Relaxed point defects in Na2PdCl2Br2 (Cmce)

Each is one defect in a periodic cell, named by the atoms that it adds and removes. Nearby atoms may have rearranged, and its site needn't be the most stable one. Unless it was free, the lattice is the bulk crystal's, which may come from another functional.

S in place of one Cl atom (Br16Cl15Na16Pd8S, charge -1), relaxed in r2SCAN+rVV10:
56
Lattice="0 7.9468 -7.8127 0 7.9468 7.8127 11.1306 0 -7.8127" pbc="T T T"
Br 11.122 9.438 -13.646
Cl 7.939 7.952 -11.711
Br 11.118 2.403 -9.772
Na 8.362 5.912 -9.786
Br 5.578 6.376 -9.802
Na 8.341 9.897 -9.777
Cl 7.936 3.986 -7.819
Pd 0.033 7.947 -7.82
S 2.329 7.948 -7.821
Cl 8.763 7.946 -7.813
Cl 7.936 11.91 -7.814
Na 8.378 2.004 -5.888
Br 11.127 5.511 -5.863
Na 2.755 6.075 -5.928
Na 2.755 9.889 -5.941
Br 11.111 13.497 -5.862
Na 8.354 13.982 -5.882
Br 5.557 5.46 -5.839
Na 8.334 5.992 -5.848
Br 5.583 9.517 -5.83
Na 8.366 9.99 -5.846
Br 5.582 13.426 -5.85
Cl 2.35 3.974 -3.913
Cl 8.763 3.973 -3.908
Pd 5.579 7.948 -3.898
Cl 7.939 7.943 -3.918
Cl 3.227 7.951 -3.867
Cl 2.363 11.919 -3.905
Cl 8.732 11.922 -3.91
Pd 11.104 11.92 -3.913
Br 5.563 2.487 -1.984
Na 2.776 5.901 -1.983
Br 0.001 6.423 -1.969
Br 5.572 6.384 -1.967
Br 11.117 6.458 -1.999
Na 2.797 9.906 -1.973
Br 0 10.381 -1.955
Br 5.587 10.41 -1.969
Na 2.766 1.873 -1.901
Na 8.372 5.948 -1.929
Na 8.365 9.856 -1.933
Na 2.75 13.936 -1.871
Cl 3.223 4.016 -0.01
Pd 5.574 3.983 -0.01
Pd 0 7.945 -0.005
Cl 2.365 7.944 -0.003
Cl 8.655 7.948 -0.001
Cl 3.222 11.869 0.005
Pd 5.574 11.906 0.003
Na 2.791 5.978 1.965
Br 0.004 9.467 1.96
Br 5.578 9.509 1.961
Na 2.779 9.981 1.982
Pd 0 3.969 3.901
Cl 3.227 7.935 3.856
Pd 5.579 7.941 3.889

S in place of one Cl atom (Br16Cl15Na16Pd8S, charge +1), loosely relaxed in r2SCAN+rVV10:
56
Lattice="0 7.9468 -7.8127 0 7.9468 7.8127 11.1306 0 -7.8127" pbc="T T T"
Cl 7.835 7.925 -11.769
Br 11.038 10.288 -9.877
Br 11.017 2.428 -9.788
Na 8.315 5.887 -9.843
Na 8.194 9.83 -9.779
Br 5.535 6.844 -9.488
Cl 7.819 3.92 -7.9
Cl 8.783 7.902 -7.883
Pd 11.121 7.928 -7.85
Cl 7.898 11.901 -7.857
S 2.091 8.271 -7.425
Br 5.68 8.737 -6.251
Br 11.068 5.433 -5.952
Na 8.227 5.964 -5.973
Br 0.909 9.568 -6.003
Na 8.041 2.007 -5.916
Br 11.099 9.431 -5.875
Na 8.31 9.923 -5.907
Na 8.288 13.923 -5.918
Na 2.837 6.005 -5.753
Br 11.104 13.493 -5.849
Br 5.535 4.912 -5.608
Br 5.559 13.063 -5.621
Na 4.051 10.638 -5.237
Cl 8.73 3.861 -4.027
Pd 11.054 3.899 -3.999
Cl 8.711 11.894 -3.971
Pd 5.668 7.837 -3.936
Cl 8.008 7.835 -3.945
Cl 3.343 7.986 -3.877
Pd 11.058 11.937 -3.904
Cl 2.254 11.988 -3.86
Cl 2.276 4.01 -3.849
Br 5.44 10.803 -2.282
Br 5.498 2.886 -2.21
Na 8.372 5.842 -2.016
Br 0.022 6.424 -2
Na 8.183 9.83 -2.017
Na 2.908 13.776 -1.994
Na 2.74 2.071 -1.86
Na 2.875 5.954 -1.925
Na 2.726 9.869 -1.884
Br 5.648 6.821 -1.694
Pd 5.477 11.876 -0.054
Pd 5.555 4.005 -0.02
Cl 2.334 7.957 0.007
Cl 8.67 7.973 0.004
Pd 11.047 7.966 -0.027
Cl 3.137 11.94 0.016
Cl 3.225 4.028 0.071
Br 5.403 8.983 1.708
Na 2.75 6.121 1.975
Na 2.749 10.029 2.036
Pd 5.481 7.948 3.94
Cl 3.144 7.987 4.031
Br 0.088 6.428 5.89

S in place of one Cl atom (Br16Cl15Na16Pd8S, atomic moments summing to 0.7 μB), relaxed in r2SCAN+rVV10:
56
Lattice="0 7.9468 -7.8127 0 7.9468 7.8127 11.1306 0 -7.8127" pbc="T T T"
Pd 5.573 7.95 -11.699
Cl 7.93 7.957 -11.706
Na 8.365 5.919 -9.772
Na 8.328 9.9 -9.762
Br 11.114 2.499 -9.716
Br 5.569 6.432 -9.728
Br 11.123 10.434 -9.732
Cl 7.927 3.974 -7.816
Pd 0.072 7.944 -7.794
S 2.273 7.937 -7.817
Cl 8.774 7.951 -7.815
Cl 7.924 11.939 -7.817
Na 8.376 2.024 -5.877
Br 11.123 5.467 -5.9
Na 2.761 5.949 -5.878
Na 8.328 6.008 -5.859
Br 5.562 9.452 -5.914
Na 8.35 10.003 -5.867
Na 2.802 10.052 -5.872
Br 11.104 13.381 -5.892
Na 8.334 13.97 -5.851
Br 5.557 5.427 -5.827
Br 11.121 9.406 -5.813
Br 5.563 13.412 -5.824
Br 0.048 9.371 -5.748
Cl 2.332 3.969 -3.902
Cl 8.768 3.983 -3.904
Pd 11.121 3.974 -3.913
Cl 3.218 7.944 -3.945
Pd 5.575 7.943 -3.937
Cl 7.933 7.954 -3.924
Cl 2.351 11.919 -3.914
Cl 8.746 11.914 -3.899
Pd 11.102 11.915 -3.898
Br 5.562 2.533 -2
Na 2.78 5.928 -1.982
Br 5.565 6.433 -1.967
Br 0.004 6.495 -2.003
Na 2.785 9.864 -1.981
Br 5.565 10.426 -1.994
Na 2.781 1.984 -1.937
Na 8.371 5.957 -1.938
Na 8.34 9.87 -1.944
Na 2.808 13.763 -1.943
Cl 3.211 4.029 -0.008
Pd 5.568 4.004 -0.01
Cl 8.756 7.95 0.009
Pd 0 7.951 -0.003
Cl 2.357 7.951 -0.001
Cl 3.212 11.855 0.01
Pd 5.569 11.893 0.001
Na 2.785 6.031 1.966
Br 5.565 9.475 1.966
Na 2.766 9.953 1.989
Cl 3.214 7.939 3.942
Br 0.051 6.489 5.797
